Relaxed structures: P3121 BaZnO2(10-10) on Fd-3m Si(111)

2 cells of BaZnO2(10-10) on 6 of Si(111), with [0001] along [1-21]; the film is strained by −0.7% and −1.7% in the plane and +1.6% along its normal. The learned potential PET-MAD placed the film on the substrate, for up to three pairs of terminations. DFT then relaxed up to 6 Å on each side of the interface, with the rest of the substrate held and the rest of the film rigid, and the same atoms of each slab alone.

The strained slab of P3121 BaZnO2(10-10) alone (24 Ba, 48 O and 24 Zn atoms), relaxed in r2SCAN+rVV10:
96
Lattice="0 6.6516 0 -11.5209 0 0 0 0 33.6" pbc="T T F"
O -10.091 2.072 6.721
O -4.33 2.072 6.721
Zn -6.099 1.842 7.071
Zn -0.339 1.842 7.071
Zn -9.241 3.403 7.726
Zn -3.48 3.403 7.726
O -7.454 2.876 7.809
O -1.693 2.876 7.809
Ba -8.831 0.178 7.927
Ba -3.07 0.178 7.927
O -6.334 0.31 8.321
O -0.573 0.31 8.321
O -9.892 4.578 9.04
O -4.131 4.578 9.04
Zn -11.267 5.947 9.676
Zn -5.507 5.947 9.676
Ba -5.923 2.641 9.901
Ba -0.163 2.641 9.901
O -9.853 0.664 10.357
O -4.093 0.664 10.357
O -6.22 5.138 11.282
O -0.459 5.138 11.282
Ba -8.881 4.873 11.514
Ba -3.121 4.873 11.514
Zn -9.074 1.52 11.88
Zn -3.314 1.52 11.88
O -7.388 2.394 11.988
O -1.628 2.394 11.988
O -10.258 2.897 12.76
O -4.497 2.897 12.76
Zn -6.191 3.761 12.78
Zn -0.43 3.761 12.78
Ba -5.989 0.436 13.134
Ba -0.228 0.436 13.134
O -9.106 0.147 13.361
O -3.345 0.147 13.361
O -7.026 4.582 14.287
O -1.266 4.582 14.287
Ba -8.795 2.651 14.918
Ba -3.035 2.651 14.918
Zn -8.348 5.974 14.917
Zn -2.588 5.974 14.917
O -7.037 0.72 15.549
O -1.277 0.72 15.549
O -9.111 5.151 16.471
O -3.351 5.151 16.471
Ba -5.99 4.859 16.703
Ba -0.229 4.859 16.703
Zn -6.191 1.536 17.052
Zn -0.431 1.536 17.052
O -10.258 2.399 17.072
O -4.497 2.399 17.072
O -7.377 2.897 17.921
O -1.617 2.897 17.921
Zn -9.071 3.761 17.94
Zn -3.311 3.761 17.94
Ba -8.869 0.436 18.294
Ba -3.108 0.436 18.294
O -6.225 0.147 18.521
O -0.465 0.147 18.521
O -9.906 4.582 19.447
O -4.146 4.582 19.447
Ba -5.915 2.651 20.078
Ba -0.155 2.651 20.078
Zn -11.229 5.974 20.077
Zn -5.468 5.974 20.077
O -9.918 0.72 20.71
O -4.157 0.72 20.71
O -6.235 5.127 21.614
O -0.474 5.127 21.614
Ba -8.869 4.845 21.855
Ba -3.109 4.845 21.855
Zn -9.068 1.524 22.224
Zn -3.308 1.524 22.224
O -7.361 2.394 22.257
O -1.6 2.394 22.257
O -10.216 2.893 23.114
O -4.455 2.893 23.114
Zn -6.15 3.756 23.097
Zn -0.39 3.756 23.097
Ba -6.013 0.433 23.45
Ba -0.252 0.433 23.45
O -9.13 0.122 23.644
O -3.369 0.122 23.644
O -6.981 4.535 24.634
O -1.221 4.535 24.634
Ba -8.69 2.652 25.246
Ba -2.929 2.652 25.246
Zn -8.419 5.969 25.244
Zn -2.658 5.969 25.244
O -7.039 0.628 25.865
O -1.278 0.628 25.865
O -9.416 4.867 26.414
O -3.656 4.867 26.414
Ba -5.975 5.285 26.875
Ba -0.215 5.285 26.875

The interface (24 Ba, 6 H, 48 O, 96 Si and 24 Zn atoms), relaxed in r2SCAN+rVV10:
198
Lattice="0 6.6516 0 -11.5209 0 0 0 0 60.48" pbc="T T F"
H -11.509 0.006 7.473
H -7.669 0.006 7.473
H -3.829 0.006 7.473
H -9.589 3.332 7.473
H -5.749 3.332 7.473
H -1.909 3.332 7.473
Si -11.512 0.004 8.967
Si -7.672 0.004 8.967
Si -3.832 0.004 8.967
Si -9.592 3.33 8.967
Si -5.752 3.33 8.967
Si -1.911 3.33 8.967
Si -9.593 1.111 9.723
Si -5.753 1.111 9.723
Si -1.913 1.111 9.723
Si -11.513 4.437 9.723
Si -7.673 4.437 9.723
Si -3.833 4.437 9.723
Si -9.591 1.112 12.072
Si -5.751 1.112 12.072
Si -1.911 1.112 12.072
Si -11.512 4.438 12.072
Si -7.671 4.438 12.072
Si -3.831 4.438 12.072
Si -11.511 2.22 12.852
Si -7.671 2.22 12.852
Si -3.831 2.22 12.852
Si -9.591 5.546 12.852
Si -5.751 5.546 12.852
Si -1.911 5.546 12.852
Si -7.681 2.217 15.199
Si -3.84 2.217 15.199
Si 0 2.217 15.199
Si -9.601 5.543 15.199
Si -5.76 5.543 15.199
Si -1.92 5.543 15.199
Si -7.681 0 15.983
Si -3.84 0 15.983
Si 0 0 15.983
Si -9.601 3.326 15.983
Si -5.76 3.326 15.983
Si -1.92 3.326 15.983
Si -7.681 0 18.334
Si -3.84 0 18.334
Si 0 0 18.334
Si -9.601 3.326 18.334
Si -5.76 3.326 18.334
Si -1.92 3.326 18.334
Si -9.601 1.109 19.118
Si -5.76 1.109 19.118
Si -1.92 1.109 19.118
Si -7.681 4.434 19.118
Si -3.84 4.434 19.118
Si 0 4.434 19.118
Si -9.601 1.109 21.47
Si -5.76 1.109 21.47
Si -1.92 1.109 21.47
Si -7.681 4.434 21.47
Si -3.84 4.434 21.47
Si 0 4.434 21.47
Si -7.681 2.217 22.254
Si -3.84 2.217 22.254
Si 0 2.217 22.254
Si -9.601 5.543 22.254
Si -5.76 5.543 22.254
Si -1.92 5.543 22.254
Si -7.681 2.217 24.605
Si -3.84 2.217 24.605
Si 0 2.217 24.605
Si -9.601 5.543 24.605
Si -5.76 5.543 24.605
Si -1.92 5.543 24.605
Si -7.681 0 25.389
Si -3.84 0 25.389
Si 0 0 25.389
Si -9.601 3.326 25.389
Si -5.76 3.326 25.389
Si -1.92 3.326 25.389
Si -11.483 0.041 27.738
Si -9.57 3.302 27.738
Si -1.911 3.323 27.722
Si -3.873 6.649 27.743
Si -7.684 0.019 27.767
Si -5.782 3.28 27.766
Si -11.493 4.458 28.401
Si -1.931 1.08 28.474
Si -3.839 4.415 28.462
Si -7.687 4.457 28.524
Si -9.582 1.125 28.65
Si -5.767 1.08 28.654
Si -11.482 4.482 30.733
Si -3.848 4.266 30.825
Si -2.022 1.256 30.853
Si -7.718 4.486 30.865
Si -1.973 5.599 30.951
Si -5.709 1.118 31.054
Si -9.604 1.215 31.061
Si -0.101 2.347 31.666
Si -5.691 5.408 31.678
Si -7.634 2.346 31.817
Si -9.666 5.584 31.774
Si -3.806 2.207 32.015
O -5.629 4.956 33.266
O -9.862 5.467 33.391
Zn -0.694 2.982 33.884
Zn -6.791 3.149 33.956
Ba -0.88 6.449 34.039
Ba -7.393 6.604 34.209
O -5.662 1.853 34.934
O -11.157 1.812 34.995
O -1.435 4.111 35.205
O -7.346 4.132 35.522
Ba -4.194 4.205 35.469
Ba -9.899 4.161 35.837
O -2.643 0.087 35.926
Zn -4.38 0.895 36.001
Zn -10.12 0.925 36.301
O -8.396 0.182 36.504
Zn -1.552 5.378 36.9
O -11.31 6.11 36.918
O -5.403 6.104 36.943
Zn -7.148 5.389 37.091
Ba -1.354 2.067 37.273
Ba -6.886 2.143 37.411
O -4.264 2.301 37.526
O -10.311 2.308 37.729
O -2.295 4.518 38.418
O -8.037 4.485 38.507
Zn -9.356 3.119 39.134
Zn -3.595 3.119 39.134
Ba -9.803 6.442 39.134
Ba -4.042 6.442 39.134
O -8.045 1.722 39.766
O -2.284 1.722 39.766
O -10.118 3.942 40.687
O -4.358 3.942 40.687
Ba -6.997 4.234 40.919
Ba -1.237 4.234 40.919
O -11.265 0.043 41.288
O -5.505 0.043 41.288
Zn -7.198 0.906 41.269
Zn -1.438 0.906 41.269
O -8.385 6.197 42.137
O -2.624 6.197 42.137
Zn -10.078 5.333 42.157
Zn -4.318 5.333 42.157
Ba -9.876 2.006 42.511
Ba -4.116 2.006 42.511
O -7.233 2.295 42.738
O -1.472 2.295 42.738
O -10.914 4.511 43.663
O -5.153 4.511 43.663
Zn -6.475 3.119 44.294
Zn -0.715 3.119 44.294
Ba -6.922 6.442 44.295
Ba -1.162 6.442 44.295
O -10.925 1.722 44.926
O -5.165 1.722 44.926
O -7.238 3.942 45.848
O -1.478 3.942 45.848
Ba -9.877 4.234 46.08
Ba -4.117 4.234 46.08
O -8.385 0.043 46.448
O -2.624 0.043 46.448
Zn -10.079 0.906 46.429
Zn -4.318 0.906 46.429
Zn -7.198 5.333 47.317
Zn -1.438 5.333 47.317
O -11.265 6.197 47.298
O -5.505 6.197 47.298
Ba -6.996 2.006 47.671
Ba -1.236 2.006 47.671
O -10.113 2.295 47.898
O -4.353 2.295 47.898
O -8.121 4.502 48.787
O -2.36 4.502 48.787
Ba -9.721 6.536 49.333
Ba -3.96 6.536 49.333
Zn -9.294 3.059 49.487
Zn -3.534 3.059 49.487
O -7.955 1.664 50.053
O -2.195 1.664 50.053
O -10.085 3.614 51.186
O -4.325 3.614 51.186
Ba -6.976 4.131 51.301
Ba -1.216 4.131 51.301
O -11.204 6.54 51.501
O -5.444 6.54 51.501
Zn -7.091 0.875 51.716
Zn -1.331 0.875 51.716
Zn -9.893 5.268 52.037
Zn -4.132 5.268 52.037
O -8.376 6.187 52.42
O -2.616 6.187 52.42
O -7.114 2.33 52.946
O -1.354 2.33 52.946
Ba -9.769 1.745 52.998
Ba -4.009 1.745 52.998

The strained slab of P3121 BaZnO2(10-10) alone (24 Ba, 48 O and 24 Zn atoms), relaxed in r2SCAN+rVV10:
96
Lattice="0 6.6516 0 -11.5209 0 0 0 0 33.6" pbc="T T F"
O -10.97 4.644 7.063
O -5.21 4.644 7.063
Ba -6.983 6.258 7.409
Ba -1.222 6.258 7.409
Zn -6.074 3.151 7.694
Zn -0.313 3.151 7.694
O -11.302 1.468 8.252
O -5.542 1.469 8.252
O -7.253 3.945 9.059
O -1.492 3.945 9.059
Ba -9.786 4.318 9.396
Ba -4.025 4.318 9.396
O -8.389 0.024 9.616
O -2.629 0.024 9.616
Zn -10.097 0.893 9.642
Zn -4.336 0.893 9.642
Zn -7.153 5.325 10.527
Zn -1.392 5.325 10.527
O -11.237 6.183 10.588
O -5.477 6.183 10.588
Ba -7.008 1.97 10.844
Ba -1.248 1.97 10.844
O -10.105 2.286 11.101
O -4.344 2.286 11.101
O -8.053 4.523 12.011
O -2.292 4.523 12.011
Zn -9.335 3.122 12.669
Zn -3.574 3.122 12.669
Ba -9.782 6.445 12.67
Ba -4.021 6.445 12.67
O -8.024 1.725 13.302
O -2.264 1.725 13.302
O -10.098 3.945 14.223
O -4.337 3.945 14.223
Ba -6.976 4.237 14.455
Ba -1.216 4.237 14.455
O -11.244 0.045 14.824
O -5.484 0.045 14.824
Zn -7.177 0.909 14.805
Zn -1.417 0.909 14.805
Zn -10.057 5.336 15.693
Zn -4.297 5.336 15.693
O -8.364 6.199 15.673
O -2.603 6.199 15.673
Ba -9.855 2.008 16.047
Ba -4.095 2.008 16.047
O -7.212 2.297 16.273
O -1.451 2.297 16.273
O -10.893 4.514 17.2
O -5.132 4.514 17.2
Zn -6.455 3.122 17.83
Zn -0.694 3.122 17.83
Ba -6.902 6.445 17.83
Ba -1.141 6.445 17.83
O -10.904 1.725 18.462
O -5.144 1.725 18.462
O -7.217 3.945 19.383
O -1.457 3.945 19.383
Ba -9.856 4.237 19.616
Ba -4.096 4.237 19.616
O -8.364 0.045 19.984
O -2.604 0.045 19.984
Zn -10.058 0.909 19.965
Zn -4.297 0.909 19.965
O -11.244 6.199 20.834
O -5.484 6.199 20.834
Zn -7.177 5.336 20.853
Zn -1.417 5.336 20.853
Ba -6.975 2.008 21.207
Ba -1.215 2.008 21.207
O -10.092 2.297 21.434
O -4.332 2.297 21.434
O -8.1 4.505 22.323
O -2.339 4.505 22.323
Ba -9.7 6.539 22.869
Ba -3.939 6.539 22.869
Zn -9.274 3.062 23.023
Zn -3.513 3.062 23.023
O -7.934 1.667 23.589
O -2.174 1.667 23.589
O -10.065 3.617 24.722
O -4.304 3.617 24.722
Ba -6.955 4.134 24.837
Ba -1.195 4.134 24.837
O -11.183 6.543 25.037
O -5.423 6.543 25.037
Zn -7.07 0.877 25.252
Zn -1.31 0.877 25.252
Zn -9.872 5.271 25.573
Zn -4.111 5.271 25.573
O -8.355 6.189 25.956
O -2.595 6.189 25.956
Ba -9.748 1.747 26.534
Ba -3.988 1.747 26.534
O -7.093 2.333 26.482
O -1.333 2.333 26.482

The interface (24 Ba, 6 H, 48 O, 96 Si and 24 Zn atoms), relaxed in r2SCAN+rVV10:
198
Lattice="0 6.6516 0 -11.5209 0 0 0 0 60.48" pbc="T T F"
H -11.509 0.006 6.972
H -7.669 0.006 6.972
H -3.829 0.006 6.972
H -9.589 3.332 6.972
H -5.749 3.332 6.972
H -1.909 3.332 6.972
Si -11.512 0.004 8.466
Si -7.672 0.004 8.466
Si -3.832 0.004 8.466
Si -9.592 3.33 8.466
Si -5.752 3.33 8.466
Si -1.911 3.33 8.466
Si -9.593 1.111 9.222
Si -5.753 1.111 9.222
Si -1.913 1.111 9.222
Si -11.513 4.437 9.222
Si -7.673 4.437 9.222
Si -3.833 4.437 9.222
Si -9.591 1.112 11.571
Si -5.751 1.112 11.571
Si -1.911 1.112 11.571
Si -11.512 4.438 11.571
Si -7.671 4.438 11.571
Si -3.831 4.438 11.571
Si -11.511 2.22 12.35
Si -7.671 2.22 12.35
Si -3.831 2.22 12.35
Si -9.591 5.546 12.35
Si -5.751 5.546 12.35
Si -1.911 5.546 12.35
Si -7.681 2.217 14.697
Si -3.84 2.217 14.697
Si 0 2.217 14.697
Si -9.601 5.543 14.697
Si -5.76 5.543 14.697
Si -1.92 5.543 14.697
Si -7.681 0 15.481
Si -3.84 0 15.481
Si 0 0 15.481
Si -9.601 3.326 15.481
Si -5.76 3.326 15.481
Si -1.92 3.326 15.481
Si -7.681 0 17.833
Si -3.84 0 17.833
Si 0 0 17.833
Si -9.601 3.326 17.833
Si -5.76 3.326 17.833
Si -1.92 3.326 17.833
Si -9.601 1.109 18.617
Si -5.76 1.109 18.617
Si -1.92 1.109 18.617
Si -7.681 4.434 18.617
Si -3.84 4.434 18.617
Si 0 4.434 18.617
Si -9.601 1.109 20.968
Si -5.76 1.109 20.968
Si -1.92 1.109 20.968
Si -7.681 4.434 20.968
Si -3.84 4.434 20.968
Si 0 4.434 20.968
Si -7.681 2.217 21.752
Si -3.84 2.217 21.752
Si 0 2.217 21.752
Si -9.601 5.543 21.752
Si -5.76 5.543 21.752
Si -1.92 5.543 21.752
Si -7.681 2.217 24.104
Si -3.84 2.217 24.104
Si 0 2.217 24.104
Si -9.601 5.543 24.104
Si -5.76 5.543 24.104
Si -1.92 5.543 24.104
Si -7.681 0 24.888
Si -3.84 0 24.888
Si 0 0 24.888
Si -9.601 3.326 24.888
Si -5.76 3.326 24.888
Si -1.92 3.326 24.888
Si -7.681 0.002 27.231
Si -3.84 0.001 27.247
Si -9.634 3.327 27.239
Si -5.721 3.311 27.239
Si -0.028 6.649 27.244
Si -1.914 3.305 27.267
Si -7.67 4.411 27.919
Si -9.62 1.093 27.993
Si -5.761 1.089 28.055
Si -1.934 1.096 28.075
Si -3.822 4.447 28.066
Si -0.01 4.455 28.106
Si -7.721 4.299 30.287
Si -9.641 1.238 30.358
Si -1.967 1.175 30.429
Si -5.798 1.267 30.45
Si -9.648 5.577 30.398
Si -3.807 4.397 30.471
Si -5.82 5.597 30.453
Si -0.11 4.376 30.552
Si -7.754 2.205 31.4
Si -3.849 2.231 31.415
Si -0.042 2.168 31.36
Si -1.969 5.674 31.426
O -2.079 5.816 33.061
Ba -4.792 6.095 33.522
Ba -10.262 6.209 33.496
O -7.894 6.514 33.736
O -5.803 4.128 34.527
O -11.447 4.175 34.548
Ba -1.711 2.385 34.745
Ba -7.418 2.149 34.917
Zn -1.274 5.492 35.002
Zn -7.206 5.43 35.089
O -0.208 0.418 35.526
O -5.764 0.211 35.701
O -2.26 4.733 36.445
O -7.936 4.675 36.656
Ba -10.498 4.331 36.895
Ba -4.833 4.372 36.876
O -3.202 1.941 36.988
Zn -10.759 1.066 37.093
Zn -4.893 1.08 37.133
O -9.028 1.878 37.082
Zn -2.108 3.305 37.928
O -6.145 2.383 38.001
O -0.402 2.437 37.989
Zn -7.848 3.228 38.006
Ba -1.921 6.65 38.325
Ba -7.627 6.628 38.373
O -10.808 6.35 38.597
O -4.986 6.383 38.635
O -8.679 4.085 39.503
O -2.919 4.085 39.503
Ba -10.449 2.154 40.134
Ba -4.688 2.154 40.134
Zn -10.002 5.477 40.134
Zn -4.241 5.477 40.134
O -8.691 0.222 40.766
O -2.93 0.222 40.766
O -10.765 4.654 41.687
O -5.004 4.654 41.687
Ba -7.643 4.362 41.92
Ba -1.883 4.362 41.92
Zn -7.844 1.038 42.269
Zn -2.084 1.038 42.269
O -6.151 1.902 42.288
O -0.39 1.902 42.288
O -9.031 2.399 43.138
O -3.27 2.399 43.138
Zn -10.725 3.263 43.157
Zn -4.964 3.263 43.157
Ba -10.522 6.59 43.511
Ba -4.762 6.59 43.511
O -7.879 6.301 43.738
O -2.118 6.301 43.738
O -5.799 4.085 44.664
O -0.039 4.085 44.664
Ba -7.569 2.154 45.295
Ba -1.808 2.154 45.295
Zn -7.122 5.477 45.294
Zn -1.361 5.477 45.294
O -5.811 0.222 45.926
O -0.05 0.222 45.926
O -7.884 4.654 46.848
O -2.124 4.654 46.848
Ba -10.523 4.362 47.08
Ba -4.763 4.362 47.08
Zn -10.725 1.038 47.429
Zn -4.964 1.038 47.429
O -9.031 1.902 47.449
O -3.271 1.902 47.449
O -6.151 2.399 48.298
O -0.39 2.399 48.298
Zn -7.842 3.275 48.336
Zn -2.081 3.275 48.336
Ba -7.65 6.572 48.725
Ba -1.889 6.572 48.725
O -10.73 6.309 48.929
O -4.969 6.309 48.929
O -8.612 4.141 49.854
O -2.852 4.141 49.854
Ba -10.437 2.154 50.338
Ba -4.676 2.154 50.338
Zn -10.029 5.491 50.544
Zn -4.269 5.491 50.544
O -8.666 0.208 51.2
O -2.905 0.208 51.2
O -10.857 4.49 51.908
O -5.097 4.49 51.908
Ba -7.592 4.613 52.309
Ba -1.832 4.613 52.309
O -6.224 1.915 52.412
O -0.464 1.915 52.412
Zn -8.008 1.387 52.5
Zn -2.248 1.387 52.5
Zn -10.625 2.926 53.151
Zn -4.864 2.926 53.151
O -8.857 2.718 53.498
O -3.096 2.718 53.498

The strained slab of P3121 BaZnO2(10-10) alone (24 Ba, 48 O and 24 Zn atoms), relaxed in r2SCAN+rVV10:
96
Lattice="0 6.6516 0 -11.5209 0 0 0 0 33.6" pbc="T T F"
Ba -10.511 6.158 6.738
Ba -4.75 6.158 6.738
O -8.153 6.583 7.142
O -2.392 6.583 7.142
O -5.823 4.163 7.733
O -0.062 4.163 7.733
Ba -7.444 2.14 8.382
Ba -1.684 2.14 8.382
Zn -7.211 5.474 8.36
Zn -1.45 5.474 8.36
O -11.491 0.247 8.96
O -5.731 0.247 8.96
O -7.902 4.674 9.96
O -2.141 4.674 9.96
Ba -10.538 4.365 10.151
Ba -4.777 4.365 10.151
Zn -10.666 1.035 10.495
Zn -4.905 1.035 10.495
O -8.969 1.896 10.492
O -3.208 1.896 10.492
O -6.12 2.401 11.325
O -0.36 2.401 11.325
Zn -7.827 3.27 11.382
Zn -2.067 3.27 11.382
Ba -7.632 6.599 11.751
Ba -1.872 6.599 11.751
O -10.767 6.317 11.978
O -5.006 6.317 11.978
O -8.677 4.081 12.887
O -2.917 4.081 12.887
Ba -10.447 2.15 13.518
Ba -4.686 2.15 13.518
Zn -9.999 5.473 13.518
Zn -4.239 5.473 13.518
O -8.689 0.218 14.15
O -2.928 0.218 14.15
O -10.762 4.65 15.071
O -5.002 4.65 15.071
Ba -7.641 4.358 15.303
Ba -1.881 4.358 15.303
Zn -7.842 1.034 15.653
Zn -2.082 1.034 15.653
O -6.149 1.898 15.672
O -0.388 1.898 15.672
O -9.029 2.396 16.521
O -3.268 2.396 16.521
Zn -10.722 3.259 16.541
Zn -4.962 3.259 16.541
Ba -10.52 6.587 16.895
Ba -4.76 6.587 16.895
O -7.877 6.298 17.122
O -2.116 6.298 17.122
O -5.797 4.081 18.047
O -0.036 4.081 18.047
Ba -7.566 2.15 18.678
Ba -1.806 2.15 18.678
Zn -7.119 5.473 18.678
Zn -1.359 5.473 18.678
O -5.809 0.218 19.31
O -0.048 0.218 19.31
O -7.882 4.65 20.232
O -2.122 4.65 20.232
Ba -10.521 4.358 20.464
Ba -4.761 4.358 20.464
Zn -10.722 1.034 20.813
Zn -4.962 1.034 20.813
O -9.029 1.898 20.832
O -3.268 1.898 20.832
O -6.149 2.396 21.682
O -0.388 2.396 21.682
Zn -7.839 3.271 21.72
Zn -2.079 3.271 21.72
Ba -7.647 6.568 22.109
Ba -1.887 6.568 22.109
O -10.727 6.305 22.313
O -4.967 6.305 22.313
O -8.61 4.137 23.238
O -2.849 4.137 23.238
Ba -10.434 2.15 23.721
Ba -4.674 2.15 23.721
Zn -10.027 5.487 23.928
Zn -4.266 5.487 23.928
O -8.663 0.204 24.584
O -2.903 0.204 24.584
O -10.855 4.486 25.292
O -5.095 4.486 25.292
Ba -7.59 4.609 25.693
Ba -1.829 4.609 25.693
O -6.222 1.911 25.796
O -0.462 1.911 25.796
Zn -8.006 1.383 25.884
Zn -2.246 1.383 25.884
Zn -10.623 2.923 26.534
Zn -4.862 2.923 26.534
O -8.854 2.714 26.882
O -3.094 2.714 26.882
